Relaxed structures: P63/mmc AuSn(10-11) on P63/mmc Be(10-10)

2 cells of AuSn(10-11) on 7 of Be(10-10), with [1-210] along [1-21-3]; the film is strained by −0.6% and −2.4% in the plane and +2.2% along its normal. The learned potential PET-MAD placed the film on the substrate, for up to three pairs of terminations. DFT then relaxed up to 6 Å on each side of the interface, with the rest of the substrate held and the rest of the film rigid, and the same atoms of each slab alone.

The interface (16 Au, 84 Be and 16 Sn atoms), relaxed in r2SCAN+rVV10:
116
Lattice="2.2614 3.5742 0 -11.3071 7.1484 0 0 0 35.84" pbc="T T F"
Be -3.398 2.684 6.501
Be -1.137 2.684 6.501
Be 1.124 2.684 6.501
Be -7.921 6.258 6.501
Be -5.66 6.258 6.501
Be -3.398 6.258 6.501
Be -7.921 9.833 6.501
Be -0.004 0.896 7.048
Be -6.788 4.471 7.048
Be -4.527 4.471 7.048
Be -2.265 4.471 7.048
Be -0.004 4.471 7.048
Be -9.05 8.045 7.048
Be -6.788 8.045 7.048
Be -2.263 2.681 8.404
Be -0.002 2.681 8.404
Be -9.047 6.255 8.404
Be -6.786 6.255 8.404
Be -4.525 6.255 8.404
Be -2.263 6.255 8.404
Be -9.047 9.829 8.404
Be -1.13 0.894 9
Be -5.653 4.468 9
Be -3.391 4.468 9
Be -1.13 4.468 9
Be -10.175 8.042 9
Be -7.914 8.042 9
Be -5.653 8.042 9
Be -3.392 2.681 10.332
Be -1.131 2.681 10.332
Be 1.13 2.681 10.332
Be -7.915 6.255 10.332
Be -5.654 6.255 10.332
Be -3.392 6.255 10.332
Be -7.915 9.829 10.332
Be 0 0.894 10.949
Be -6.784 4.468 10.949
Be -4.523 4.468 10.949
Be -2.261 4.468 10.949
Be 0 4.468 10.949
Be -9.046 8.042 10.949
Be -6.784 8.042 10.949
Be -2.261 2.681 12.254
Be 0 2.681 12.254
Be -9.046 6.255 12.254
Be -6.784 6.255 12.254
Be -4.523 6.255 12.254
Be -2.261 6.255 12.254
Be -9.046 9.829 12.254
Be -1.127 0.892 12.913
Be -5.653 4.468 12.888
Be -3.386 4.464 12.889
Be -1.137 4.465 12.906
Be -10.175 8.043 12.924
Be -7.916 8.042 12.912
Be -5.657 8.042 12.909
Be -3.388 2.682 14.196
Be -1.149 2.688 14.216
Be 1.112 2.686 14.236
Be -7.912 6.25 14.213
Be -5.643 6.243 14.213
Be -3.374 6.245 14.193
Be -7.911 9.824 14.247
Be -0.019 0.878 14.905
Be -4.531 4.432 14.855
Be -6.766 4.487 14.869
Be -2.27 4.474 14.935
Be -0.02 4.491 14.88
Be -6.752 8.002 14.908
Be -9.053 8.059 14.907
Be -4.472 6.235 16.011
Be -0.043 2.705 16.103
Be -9.013 6.239 16.125
Be -2.306 2.688 16.168
Be -6.76 6.216 16.201
Be -2.221 6.268 16.165
Be -9.051 9.83 16.285
Be -1.147 0.976 16.831
Be -7.92 7.964 16.823
Be -5.653 4.417 16.879
Be -3.381 4.468 16.937
Be -10.178 8.033 16.858
Be -5.664 8.034 16.927
Be -1.136 4.49 16.965
Au -4.7 6.215 18.223
Au 0.62 2.77 18.297
Au -9.666 6.166 18.316
Au -2.385 4.656 19.204
Sn -1.974 1.892 19.303
Sn -4.996 3.866 19.839
Sn -6.286 7.712 19.852
Sn -9.3 8.322 20.028
Au -0.116 3.269 21.05
Au -6.795 5.478 21.389
Sn -2.113 4.726 22.334
Sn -9.022 6.509 22.582
Au -4.765 3.971 22.664
Au -9.454 9.284 22.773
Sn -0.854 1.296 23.006
Sn -5.132 6.77 23.19
Au -2.942 2.667 24.334
Au -7.465 8.028 24.334
Sn -5.042 3.997 25.687
Sn -9.565 9.358 25.687
Au -0.975 1.426 25.965
Au -5.498 6.787 25.965
Sn -1.399 4.196 26.171
Sn -8.184 5.984 26.171
Au -3.466 5.502 27.524
Au -10.251 7.289 27.524
Sn -1.008 1.449 28.907
Sn -5.53 6.81 28.907
Au -1.3 4.135 28.994
Au -8.084 5.922 28.994
Sn -4.064 3.382 29.348
Sn -8.587 8.743 29.348

The strained slab of P63/mmc AuSn(10-11) alone (16 Au and 16 Sn atoms), relaxed in r2SCAN+rVV10:
32
Lattice="2.2614 3.5742 0 -11.3071 7.1484 0 0 0 24" pbc="T T F"
Au -4.164 5.915 6.537
Au -10.948 7.702 6.537
Sn -1.765 1.893 7.251
Sn -6.287 7.254 7.251
Au -2.061 4.583 7.778
Au -8.845 6.371 7.778
Sn -4.716 3.761 8.128
Sn -9.239 9.123 8.128
Au -0.086 3.333 9.283
Au -6.871 5.12 9.283
Sn -2.214 4.673 10.626
Sn -8.998 6.461 10.626
Au -4.93 3.891 10.992
Au -9.453 9.253 10.992
Sn -0.844 1.309 11.103
Sn -5.367 6.67 11.103
Au -2.919 2.615 12.483
Au -7.442 7.976 12.483
Sn -5.02 3.945 13.836
Sn -9.543 9.306 13.836
Au -0.953 1.374 14.114
Au -5.476 6.736 14.114
Sn -1.377 4.145 14.32
Sn -8.161 5.932 14.32
Au -3.444 5.45 15.672
Au -10.228 7.237 15.672
Sn -0.985 1.397 17.056
Au -1.277 4.083 17.143
Au -8.062 5.871 17.143
Sn -5.508 6.759 17.056
Sn -4.042 3.33 17.497
Sn -8.564 8.691 17.497

The interface (16 Au, 84 Be and 16 Sn atoms), relaxed in r2SCAN+rVV10:
116
Lattice="2.2614 3.5742 0 -11.3071 7.1484 0 0 0 38.4" pbc="T T F"
Be -3.398 2.684 7.63
Be -1.137 2.684 7.63
Be 1.124 2.684 7.63
Be -7.921 6.258 7.63
Be -5.66 6.258 7.63
Be -3.398 6.258 7.63
Be -7.921 9.833 7.63
Be -0.004 0.896 8.176
Be -6.788 4.471 8.176
Be -4.527 4.471 8.176
Be -2.265 4.471 8.176
Be -0.004 4.471 8.176
Be -9.05 8.045 8.176
Be -6.788 8.045 8.176
Be -2.263 2.681 9.533
Be -0.002 2.681 9.533
Be -9.047 6.255 9.533
Be -6.786 6.255 9.533
Be -4.525 6.255 9.533
Be -2.263 6.255 9.533
Be -9.047 9.829 9.533
Be -1.13 0.894 10.129
Be -5.653 4.468 10.129
Be -3.391 4.468 10.129
Be -1.13 4.468 10.129
Be -10.175 8.042 10.129
Be -7.914 8.042 10.129
Be -5.653 8.042 10.129
Be -3.392 2.681 11.461
Be -1.131 2.681 11.461
Be 1.13 2.681 11.461
Be -7.915 6.255 11.461
Be -5.654 6.255 11.461
Be -3.392 6.255 11.461
Be -7.915 9.829 11.461
Be 0 0.894 12.077
Be -6.784 4.468 12.077
Be -4.523 4.468 12.077
Be -2.261 4.468 12.077
Be 0 4.468 12.077
Be -9.046 8.042 12.077
Be -6.784 8.042 12.077
Be -2.261 2.681 13.383
Be 0 2.681 13.383
Be -9.046 6.255 13.383
Be -6.784 6.255 13.383
Be -4.523 6.255 13.383
Be -2.261 6.255 13.383
Be -9.046 9.829 13.383
Be -1.131 0.89 14.034
Be -5.65 4.463 14.029
Be -3.394 4.467 14.032
Be -1.132 4.47 14.039
Be -10.177 8.041 14.023
Be -7.915 8.041 14.032
Be -5.654 8.039 14.039
Be -3.375 2.686 15.348
Be -1.137 2.681 15.331
Be -5.657 6.244 15.345
Be -7.922 6.256 15.338
Be -7.924 9.827 15.341
Be 1.122 2.667 15.35
Be -3.374 6.25 15.351
Be -0.019 0.886 15.994
Be -6.798 4.454 15.989
Be -4.515 4.456 16.002
Be -2.248 4.474 16.032
Be -0.005 4.463 16.02
Be -9.027 8.034 16.002
Be -6.776 8.054 16.026
Be -6.812 6.243 17.219
Be -2.249 2.68 17.286
Be -0.012 2.677 17.323
Be -9.086 6.228 17.317
Be -4.497 6.258 17.26
Be -2.242 6.263 17.342
Be -9.057 9.814 17.294
Be -10.189 8.014 17.831
Be -5.668 4.515 17.901
Be -1.126 0.887 17.969
Be -3.38 4.464 17.959
Be -1.116 4.465 18.046
Be -7.945 8.017 18.003
Be -5.643 8.017 18.043
Au -6.859 6.243 19.552
Sn -3.954 6.488 19.816
Sn 0.452 1.394 20.089
Sn -2.664 3.35 20.236
Au -0.025 4.21 20.161
Sn -7.145 8.927 20.355
Au -4.906 4.606 21.614
Au -9.344 10.05 21.813
Sn -6.962 6.026 22.716
Sn -0.186 4.271 23.012
Au -2.871 3.478 23.222
Au -7.339 8.709 23.215
Sn -3.311 6.202 23.546
Sn -10.015 7.936 23.633
Au -0.882 2.235 24.821
Au -5.405 7.596 24.821
Sn -2.989 3.567 26.139
Sn -7.512 8.928 26.139
Au -3.437 6.354 26.401
Au -10.221 8.141 26.401
Sn 0.634 3.781 26.674
Sn -6.15 5.568 26.674
Au -1.455 5.099 28.023
Au -8.24 6.886 28.023
Sn -3.619 6.468 29.227
Sn -10.404 8.255 29.227
Au 0.513 3.859 29.617
Au -6.271 5.646 29.617
Sn -2.056 2.982 30
Sn -6.579 8.343 30
Au -4.161 4.305 30.815
Au -8.684 9.666 30.815

The strained slab of P63/mmc AuSn(10-11) alone (16 Au and 16 Sn atoms), relaxed in r2SCAN+rVV10:
32
Lattice="2.2614 3.5742 0 -11.3071 7.1484 0 0 0 25.6" pbc="T T F"
Sn 0.193 1.397 7.308
Sn -4.326 6.76 7.309
Au -0.281 4.198 7.715
Au -7.062 5.987 7.715
Sn -2.815 3.298 7.762
Sn -7.335 8.662 7.764
Au -4.887 4.613 9.049
Au -9.411 9.971 9.046
Sn -0.166 4.129 10.5
Sn -6.951 5.917 10.5
Au -2.861 3.331 10.679
Au -7.385 8.693 10.68
Sn -3.308 6.116 10.899
Sn -10.094 7.902 10.898
Au -0.884 2.081 12.308
Au -5.407 7.442 12.308
Sn -2.99 3.413 13.626
Sn -7.513 8.774 13.626
Au -3.438 6.2 13.888
Au -10.223 7.987 13.888
Sn 0.633 3.627 14.161
Sn -6.152 5.414 14.161
Au -1.457 4.945 15.51
Au -8.241 6.732 15.51
Sn -3.621 6.314 16.713
Sn -10.405 8.101 16.713
Au 0.512 3.705 17.103
Au -6.272 5.492 17.103
Sn -2.058 2.828 17.487
Sn -6.58 8.19 17.487
Au -4.162 4.151 18.302
Au -8.685 9.513 18.302
